Relaxed point defects in KDyO2 (R-3m)

Each is one defect in a periodic cell, named by the atoms that it adds and removes. Nearby atoms may have rearranged, and its site needn't be the most stable one. Unless it was free, the lattice is the bulk crystal's, which may come from another functional.

N in place of one O atom (Dy12K12NO23, charge +1, atomic moments summing to 1.4 μB), loosely relaxed in r2SCAN:
48
Lattice="-6.9044 1.9931 -6.1937 -1.7261 -6.976 -6.1937 -8.6305 0.9966 6.1937" pbc="T T T"
Dy -8.601 -2.873 -9.384
O -5.177 -4.996 -8.156
O -10.321 -2.002 -8.151
O -6.913 -1.988 -8.156
N -8.67 -5.006 -8.076
K -13.81 -3.976 -6.216
K -6.84 -3.952 -6.153
K -8.621 -1.004 -6.206
K -10.422 -3.964 -6.148
O -6.892 -5.977 -4.251
O -8.62 -2.983 -4.251
O -10.4 -0.027 -4.282
O -3.405 -6.005 -4.203
O -15.546 -2.998 -4.244
O -12.09 -2.999 -4.246
O -5.167 -2.984 -4.233
O -6.902 0.051 -4.204
Dy -8.757 0.92 -3.182
Dy -5.062 0.961 -3.19
Dy -12.051 -4.984 -3.087
Dy -8.611 -4.973 -3.107
Dy -5.173 -4.987 -3.091
Dy -13.805 -1.992 -3.1
Dy -10.37 -2.017 -3.096
Dy -6.903 -1.988 -3.091
Dy -3.454 -1.997 -3.08
Dy -12.109 0.994 -3.096
O -10.353 -3.992 -1.954
O -6.888 -3.979 -1.955
O -12.091 -1.003 -1.953
O -8.645 -1.003 -1.965
O -5.167 -0.964 -1.956
O -1.726 -0.998 -1.957
O -13.81 1.996 -1.954
O -10.367 1.98 -1.965
K -12.085 -2.991 -0.013
K -8.621 -2.999 -0.022
K -5.181 -2.993 -0.006
K -6.915 -0.072 0.046
K -13.809 -0.004 -0.013
K -10.348 0.003 -0.019
K -3.451 0.008 -0.011
O -10.358 -1.976 1.92
O -6.914 -1.997 1.948
O -12.069 0.986 1.921
O -8.618 1.002 1.945
Dy -8.615 -0.97 3.107
K -8.629 0.996 6.192

N in place of one O atom (Dy12K12NO23, atomic moments summing to 0.7 μB), loosely relaxed in r2SCAN:
48
Lattice="-6.9044 1.9931 -6.1937 -1.7261 -6.976 -6.1937 -8.6305 0.9966 6.1937" pbc="T T T"
Dy -8.621 -2.952 -9.354
O -5.143 -4.982 -8.156
O -10.335 -2.002 -8.158
O -6.896 -1.984 -8.168
N -8.6 -5.011 -8.095
K -13.809 -3.988 -6.205
K -10.348 -3.998 -6.2
K -6.842 -3.969 -6.185
K -12.077 -1.014 -6.207
K -8.618 -1.01 -6.218
O -6.892 -5.985 -4.252
O -3.456 -5.981 -4.28
O -15.529 -2.998 -4.259
O -12.076 -3.002 -4.268
O -8.619 -2.992 -4.263
O -5.165 -2.989 -4.252
O -10.381 -0.018 -4.284
O -6.899 0.02 -4.238
Dy -12.061 -4.984 -3.102
Dy -8.614 -4.985 -3.116
Dy -5.166 -4.989 -3.113
Dy -13.803 -1.998 -3.11
Dy -10.355 -1.998 -3.118
Dy -6.897 -1.991 -3.104
Dy -3.441 -2.002 -3.11
Dy -12.081 0.988 -3.111
Dy -8.666 0.974 -3.142
Dy -5.134 0.979 -3.095
O -10.346 -3.99 -1.964
O -6.896 -3.988 -1.961
O -12.079 -1.001 -1.958
O -8.642 -1.02 -1.976
O -5.16 -1.024 -1.962
O -1.717 -1.002 -1.962
O -13.803 1.989 -1.964
O -10.355 1.989 -1.966
K -12.07 -2.985 -0.016
K -8.621 -2.998 -0.018
K -6.893 -0.071 0.009
K -13.804 0.005 -0.005
K -10.337 0.01 -0.027
K -3.461 0.002 -0.026
O -10.345 -1.963 1.902
O -6.897 -2.004 1.941
O -12.087 1.005 1.946
O -8.616 0.998 1.931
Dy -8.623 -0.994 3.081
K -8.623 0.992 6.175
